Relaxed structures from a DFT study of an O vacancy near the interface of amorphous HfO2 on amorphous InGaZn4O7

They can include metastable forms and reference structures, such as a clean host or a free molecule. Learned potentials proposed many of the starting structures, and made any amorphous part.

A periodic cell (Ga22Hf80In22O313Zn88), relaxed in HSE06:
525
Lattice="11 11 0 -11 11 0 0 0 26.5684" pbc="T T T"
O -6.598 8.633 0.098
O 4.413 8.631 0.096
O 2.958 6.501 0.635
O -0.043 7.141 0.582
O 2.958 17.497 0.63
O -0.048 18.127 0.551
In 1.473 13.541 0.841
In 1.445 2.57 0.861
O -4.216 8.987 0.891
O 6.796 8.988 0.886
O -1.284 9.519 0.867
O -1.276 20.513 0.889
Zn 0.15 10.814 1.04
Zn 0.158 21.819 1.048
Zn -3.638 7.121 1.119
Zn -3.66 18.113 1.098
O -4.827 5.565 1.311
O -4.838 16.56 1.312
Zn -8.141 8.405 1.367
Zn 2.855 8.406 1.36
O 1.878 10.01 1.422
Zn -5.109 12.815 1.43
Zn 5.895 12.819 1.423
O 1.29 4.535 1.501
O -9.133 9.998 1.468
O -5.848 11.002 1.495
O 5.166 11 1.497
O 1.306 15.502 1.462
In -3.007 10.524 1.566
In 7.996 10.534 1.556
Zn 4.401 6.024 1.943
Zn 4.414 17.032 1.935
O -0.144 1.616 2.022
O -0.135 12.613 2.007
Zn -0.78 7.952 2.248
Zn -7.688 11.109 2.159
Zn 3.324 11.091 2.158
Zn -0.828 18.931 2.186
O -3.19 12.453 2.276
O 7.81 12.454 2.28
Zn 5.556 9.194 2.45
Zn -5.452 9.194 2.463
O -8.398 12.908 2.488
O 2.628 12.894 2.467
O -5.636 14.258 2.591
O 5.387 14.261 2.588
O -2.112 4.141 2.712
Zn -4.09 4.397 2.708
O -2.124 15.136 2.684
Zn -4.104 15.38 2.703
Ga -1.709 2.38 2.77
O -2.561 7.263 2.791
O -6.754 7.85 2.808
O 4.249 7.858 2.797
Ga -1.703 13.378 2.752
O -2.572 18.249 2.782
Zn 1.476 16.198 3.215
Zn 1.44 5.261 3.255
O 3.442 5.491 3.631
O -3.957 9.976 3.561
O 7.058 9.969 3.561
O 3.455 16.478 3.62
Zn 0.972 1.895 3.735
Zn 0.988 12.871 3.708
In 3.731 14.239 3.737
In -7.291 14.257 3.749
O 0.106 17.51 3.672
O 0.096 6.565 3.811
O -0.738 9.202 3.877
O -0.731 20.171 3.931
O -7.026 10.583 3.998
O 3.976 10.563 4.006
In -1.964 5.736 4.139
In -1.973 16.705 4.126
Zn -2.76 8.714 4.438
Zn 8.208 8.66 4.4
Zn -5.232 11.234 4.39
Zn 5.771 11.219 4.39
O 1.729 14.556 4.433
O -1.049 1.884 4.503
O 1.709 3.585 4.459
Ga 3.683 7.177 4.477
O -1.042 12.893 4.485
Ga 3.686 18.152 4.492
O -3.929 4.893 4.633
O 2.167 8.326 4.637
O -3.93 15.876 4.627
O 2.199 19.353 4.623
Zn 10.14 10.945 4.728
Zn -0.86 10.956 4.684
Ga 0.406 18.945 4.791
Ga 0.313 8.02 5.038
O -6.015 13.087 5.042
O 5.006 13.079 5.03
O -9.723 11.329 5.104
O 1.295 11.33 5.068
Ga 2.719 10.02 5.167
Ga -8.266 10.056 5.178
Zn -4.649 14.359 5.497
Zn 6.349 14.373 5.495
O -2.762 7.204 5.693
O -5.969 7.425 5.692
O 5.037 7.412 5.685
O -2.751 18.193 5.669
Zn 0.965 4.7 5.949
O -1.034 4.95 5.903
Zn 1 15.659 5.935
O -0.995 15.949 5.861
Zn -1.465 3.042 6.109
Zn -4.532 6.151 6.068
O -2.099 10.399 6.073
O 8.908 10.446 6.131
Zn -1.457 14.05 6.09
Zn -4.505 17.142 6.078
O -4.978 10.865 6.376
O 6.012 10.857 6.379
O 2.259 17.029 6.423
O 2.233 6.05 6.496
Ga 1.176 12.329 6.639
O 0.039 18.929 6.58
Ga 1.185 1.353 6.668
O -3.24 13.414 6.733
Zn -5.645 9.01 6.771
Zn 5.379 8.989 6.771
Zn -6.333 12.303 6.777
Zn 4.663 12.308 6.761
O 7.739 13.426 6.75
O 0.422 2.977 6.942
O 3.333 9.514 6.885
O -7.656 9.595 6.88
Ga -3.291 11.495 6.925
O 0.43 13.959 6.929
O -5.653 15.512 6.903
O 5.327 15.513 6.896
Ga 7.676 11.517 6.954
Zn -0.678 9.41 7.142
In -1.563 17.56 7.321
In -1.655 6.505 7.357
O 2.846 12.132 7.398
O -8.153 12.178 7.439
Zn -0.83 20.564 7.372
Zn 3.673 5.219 7.512
Zn 3.666 16.267 7.51
Zn 2.193 7.623 7.636
Zn 1.892 18.548 7.644
O 0.157 0.259 7.736
O 0.127 11.224 7.672
O -3.434 5.519 8.032
O -3.383 16.526 8
O -4.651 8.346 8.373
O 6.358 8.356 8.382
In -4.418 14.655 8.431
In 6.541 14.652 8.438
Ga -8.338 10.451 8.47
Ga 2.666 10.456 8.454
O -5.748 13.017 8.512
O 5.224 13.008 8.506
O -1.535 8.363 8.621
Zn 0.642 3.89 8.729
O -0.375 5.551 8.732
O 1.466 9.037 8.747
O -3.285 11.257 8.735
Zn 0.62 14.868 8.725
O -0.331 16.567 8.728
O 7.699 11.262 8.76
O -1.599 19.385 8.763
O 1.486 20.05 8.849
O 3.598 6.884 8.917
O 2.583 15.117 8.94
O 3.504 17.873 8.901
O 2.606 4.133 8.954
Zn -7.674 13.335 9.226
Zn 3.3 13.329 9.216
Ga 0.221 11.881 9.396
Ga 0.256 0.911 9.462
Zn -6.373 8.353 9.485
Zn 4.679 8.381 9.529
O -6.804 10.247 9.602
O 4.184 10.254 9.603
Zn -5.244 11.514 9.606
Zn 5.747 11.526 9.618
In -4.266 17.455 9.626
In -4.304 6.439 9.668
In -3.255 9.335 9.73
O -0.295 2.581 9.827
In 7.728 9.341 9.815
O 2.021 11.734 9.809
O -0.338 13.545 9.795
O -8.949 11.741 9.853
O -5.628 15.877 10.057
O 5.331 15.863 10.055
In -0.049 8.902 10.215
In -0.047 19.932 10.302
O -0.876 10.815 10.354
O 10.123 10.86 10.394
Zn -2.74 12.346 10.425
Zn 8.255 12.349 10.442
O -3.626 14.11 10.405
O 7.355 14.11 10.41
In 3.338 5.491 10.489
Ga -0.731 5.907 10.474
In 3.291 16.488 10.477
Ga -0.726 16.915 10.462
O -2.58 6.096 10.885
O -4.97 7.969 10.88
O 6.094 7.981 10.895
O -2.569 17.111 10.884
O 0.534 7.113 11.032
O 4.058 13.064 11.045
O -4.072 10.949 11.072
O 6.909 10.972 11.096
O -6.921 13.076 11.054
O 0.526 18.109 11.068
O -2.064 8.811 11.411
Zn -5.418 14.323 11.376
Zn 5.56 14.32 11.381
In -7.668 10.969 11.538
In 3.324 10.976 11.538
O -2.05 19.855 11.5
Zn -2.581 4.249 11.641
Zn -2.572 15.259 11.632
O -0.577 4.549 11.724
O -0.574 15.533 11.696
Zn -0.234 2.619 11.783
Zn -0.235 13.598 11.753
O -9.403 9.788 11.937
O 1.602 9.794 11.911
O 2.308 4.596 12.1
O 3.714 6.914 12.079
O 2.287 15.589 12.093
O 3.702 17.88 12.114
Zn 2.047 7.947 12.164
Zn -1.583 10.566 12.199
Zn 9.427 10.611 12.25
Zn 2.051 18.939 12.184
O -1.913 12.561 12.28
O 9.08 12.593 12.298
Zn -8.249 13.659 12.41
Zn 2.743 13.664 12.409
Zn -2.707 7.378 12.54
Ga -5.849 7.937 12.598
Ga 5.164 7.946 12.606
O -6.29 9.73 12.589
O 4.713 9.736 12.581
Zn -2.702 18.378 12.551
Zn -4.623 10.768 12.921
Zn 6.37 10.779 12.947
O 1.022 1.827 12.98
O 1.018 12.821 12.967
Zn 0.566 5.431 13.085
Zn 0.54 16.438 13.076
O -5.85 15.002 13.176
O 5.141 15.003 13.177
O -4.457 7.021 13.43
O 6.546 7.019 13.438
O -7.28 11.931 13.461
O 3.723 11.935 13.461
O -2.823 4.093 13.564
Zn 3.489 5.091 13.645
O -2.818 15.081 13.554
Zn 3.478 16.116 13.626
Zn -9.951 10.854 13.701
Zn 1.033 10.851 13.683
O 1.386 7.113 13.772
O -4.46 12.602 13.766
O 6.538 12.613 13.784
Ga -2.727 13.25 13.843
O 1.381 18.111 13.791
O -1.46 6.658 13.884
O -0.809 9.952 13.851
Ga 8.267 13.266 13.869
O -1.448 17.644 13.884
O -0.796 20.967 13.889
Zn -4.513 5.079 13.982
Zn -4.501 16.074 13.982
Zn -0.257 8.111 14.339
O -3.824 9.583 14.271
O 7.171 9.588 14.289
Zn -0.263 19.112 14.346
O 2.955 3.188 14.412
O 2.951 14.195 14.405
O -0.073 4.262 14.643
Zn -6.926 10.258 14.612
Zn 4.068 10.261 14.609
O -0.076 15.255 14.638
O -6.485 8.199 14.724
O 4.518 8.201 14.715
Hf -6.189 13.228 14.678
Hf 4.803 13.234 14.682
O -8.815 9.719 14.899
O 2.176 9.715 14.882
Hf 1.133 2.683 14.99
Hf 1.133 13.682 14.98
O -1.703 12.516 15.178
O 9.303 12.524 15.189
Hf -1.723 5.258 15.354
O 3.1 5.754 15.447
Hf 2.573 7.71 15.419
Hf -2.258 10.324 15.366
Hf 8.742 10.323 15.384
Hf -1.719 16.25 15.359
O 3.101 16.753 15.448
Hf 2.573 18.709 15.431
Hf -4.491 7.842 15.532
Hf 6.513 7.84 15.535
O -3.734 5.891 15.618
O 0.975 11.847 15.587
O -10.026 11.851 15.6
O -3.729 16.887 15.619
O -6.226 11.689 16.02
O 4.766 11.687 16.021
O -5.9 14.764 16.039
O 5.098 14.765 16.043
O -2.532 8.348 16.115
O -2.524 19.34 16.114
O -2.805 3.761 16.238
O 0.646 7.929 16.16
O -2.806 14.755 16.235
O 0.645 18.945 16.168
O -3.463 11.451 16.547
O 7.534 11.463 16.549
O -0.741 9.987 16.599
O -0.753 20.994 16.631
O 1.822 3.308 16.811
O 1.819 14.304 16.804
Hf -9.693 10.274 16.872
Hf 1.31 10.274 16.862
O -5.61 6.574 17.018
O 5.388 6.571 17.014
O -5.131 9.104 17.007
O 5.873 9.101 17.009
Hf 3.381 4.621 17.126
O -1.182 6.03 17.134
Hf 3.378 15.618 17.123
O -1.175 17.024 17.135
O -8.098 8.765 17.196
O 2.905 8.766 17.181
Hf -2.275 13.06 17.224
Hf 8.727 13.068 17.23
Hf -4.406 4.713 17.378
Hf -4.405 15.707 17.375
Hf -0.906 8.04 17.464
Hf -0.901 19.034 17.475
Hf -5.152 11.069 17.669
Hf 5.845 11.069 17.667
O -0.755 3.51 18.062
O -9.066 11.699 18.082
O 1.936 11.698 18.071
O -0.758 14.501 18.059
Hf -6.523 7.926 18.19
Hf 4.474 7.924 18.186
O -0.851 1.034 18.299
O 2.978 6.221 18.311
O -0.852 12.023 18.289
O -3.76 13.855 18.329
O 7.239 13.86 18.332
O 2.978 17.219 18.31
Hf 0.901 2.303 18.519
Hf 0.901 13.3 18.512
O -6.119 15.257 18.497
O 4.88 15.259 18.497
O 0.325 9.396 18.641
O -3.32 5.802 18.744
O -3.32 16.802 18.74
O 0.325 20.396 18.651
O -2.248 8.666 18.919
O -2.252 19.666 18.919
O -6.268 9.879 18.968
O 4.728 9.876 18.964
O -3.506 11.289 19.009
O 7.495 11.289 19.008
O 2.318 3.798 19.206
Hf -1.452 5.092 19.191
O -5.916 12.485 19.211
O 5.084 12.482 19.207
O 2.318 14.795 19.199
Hf -1.452 16.087 19.187
O 0.31 6.866 19.343
O 0.31 17.867 19.336
Hf -1.642 10.604 19.574
Hf 9.358 10.605 19.572
O -5.357 7.429 19.835
O 5.638 7.425 19.831
Hf 1.853 5.678 20.077
Hf -6.82 14.224 20.09
Hf 4.181 14.221 20.087
Hf 1.854 16.676 20.071
Hf -3.335 7.689 20.3
Hf 7.662 7.684 20.293
Hf -3.799 12.981 20.319
Hf 7.203 12.981 20.316
O -2.352 3.628 20.377
Hf 1.063 8.76 20.369
O -2.352 14.626 20.375
Hf 1.068 19.762 20.372
O 0.626 1.998 20.524
O 0.626 12.99 20.515
O 2.762 7.569 20.604
O -8.605 10.302 20.577
O 2.392 10.3 20.571
Hf -6.648 10.968 20.557
Hf 4.35 10.965 20.554
O 2.765 18.567 20.605
O -0.057 4.673 20.731
O -0.055 15.67 20.722
O -2.02 12.12 20.844
O 8.981 12.12 20.846
O -2.011 6.399 20.924
O -2.011 17.398 20.918
O -0.125 10.332 21.055
O -5.109 14.411 21.104
O 5.891 14.408 21.104
O -0.123 21.337 21.054
O 3.563 4.989 21.184
O -7.675 12.66 21.182
O 3.326 12.657 21.178
O 3.559 15.98 21.182
O -2.648 9.512 21.288
O 8.353 9.512 21.285
O -4.844 11.515 21.427
O 6.155 11.514 21.424
Hf -0.994 2.733 21.576
Hf -0.989 13.731 21.568
Hf -6.305 7.392 21.668
Hf 4.69 7.39 21.665
Hf -9.424 11.708 21.842
Hf 1.578 11.705 21.841
O -6.281 9.445 21.892
O 4.717 9.443 21.891
O -0.05 7.988 22.076
O -0.045 18.988 22.068
O -4.284 7.983 22.16
O 6.713 7.981 22.152
O 1.402 5.955 22.311
O 1.403 16.95 22.305
Hf -0.771 16.89 22.447
Hf -0.771 5.891 22.453
O -5.265 5.887 22.636
O 5.734 5.888 22.638
Hf -4.399 10.039 22.713
Hf 6.604 10.038 22.705
O -3.153 13.537 22.658
O 7.853 13.54 22.659
O -0.158 1.165 22.944
Hf -1.111 9.864 22.858
O -0.159 12.159 22.941
Hf -1.11 20.865 22.851
O 1.747 3.282 22.989
O -9.382 9.734 23.019
O 1.627 9.732 23.018
O 1.736 14.268 22.966
Hf -4.46 15.074 22.961
Hf 6.54 15.077 22.959
Hf 2.965 4.706 23.141
Hf 2.954 15.69 23.133
O -0.695 3.949 23.198
O -0.7 14.947 23.187
O -2.721 5.501 23.424
O 3.555 7.28 23.351
O -2.724 16.499 23.418
O 3.56 18.297 23.351
Hf 1.523 7.718 23.476
O 8.287 10.893 23.548
Hf 1.53 18.715 23.468
O -2.714 10.894 23.552
O -6.377 14.496 23.632
O 4.622 14.494 23.623
O -2.167 8.289 23.806
O -8.653 12.01 23.788
O 2.356 12.004 23.784
O -2.165 19.281 23.79
Hf -3.878 7.085 24.101
Hf -3.882 18.081 24.089
O -5.267 11.604 24.23
O 5.738 11.607 24.226
Hf 0.551 2.478 24.494
O -0.038 6.731 24.502
O -4.941 8.898 24.49
O 6.065 8.9 24.483
Hf 0.544 13.475 24.485
O -0.042 17.73 24.481
Hf -3.244 12.515 24.642
Hf 7.762 12.518 24.636
O -0.209 9.67 24.745
O -0.224 20.679 24.747
Hf 4.062 12.9 24.848
O 2.456 16.699 24.845
Zn -1.852 4.147 24.889
O 2.458 5.692 24.862
Hf -6.946 12.902 24.857
Zn -1.856 15.146 24.881
Hf -9.163 10.448 25.009
Hf 1.845 10.447 25.011
O -3.815 14.588 24.952
O 7.184 14.588 24.95
O -1.455 2.117 25.097
O -1.457 13.114 25.092
O -5.399 6.129 25.245
O 5.603 6.128 25.244
O 2.158 8.424 25.283
O 2.145 19.424 25.281
Hf -7.083 7.176 25.447
Hf 3.916 7.173 25.45
O 2.403 2.911 25.618
O 2.405 13.92 25.591
Hf -1.15 19.106 25.646
Hf -1.151 8.115 25.671
O -7.332 11.037 25.739
O 3.678 11.04 25.74
O -0.004 15.117 25.732
O 0.001 4.111 25.757
O -2.802 6.997 25.914
O -2.806 17.999 25.904
Hf -5.43 10.203 26.044
Hf 5.574 10.203 26.036
O 0.817 11.907 26.039
O 0.816 0.903 26.051
Zn -5.085 15.413 26.249
O -3.704 11.394 26.301
O 7.299 11.398 26.297
Zn 5.919 15.417 26.253
Hf 1.088 5.671 26.408
O -5.877 13.614 26.367
O 5.117 13.619 26.365
Hf 1.092 16.659 26.39
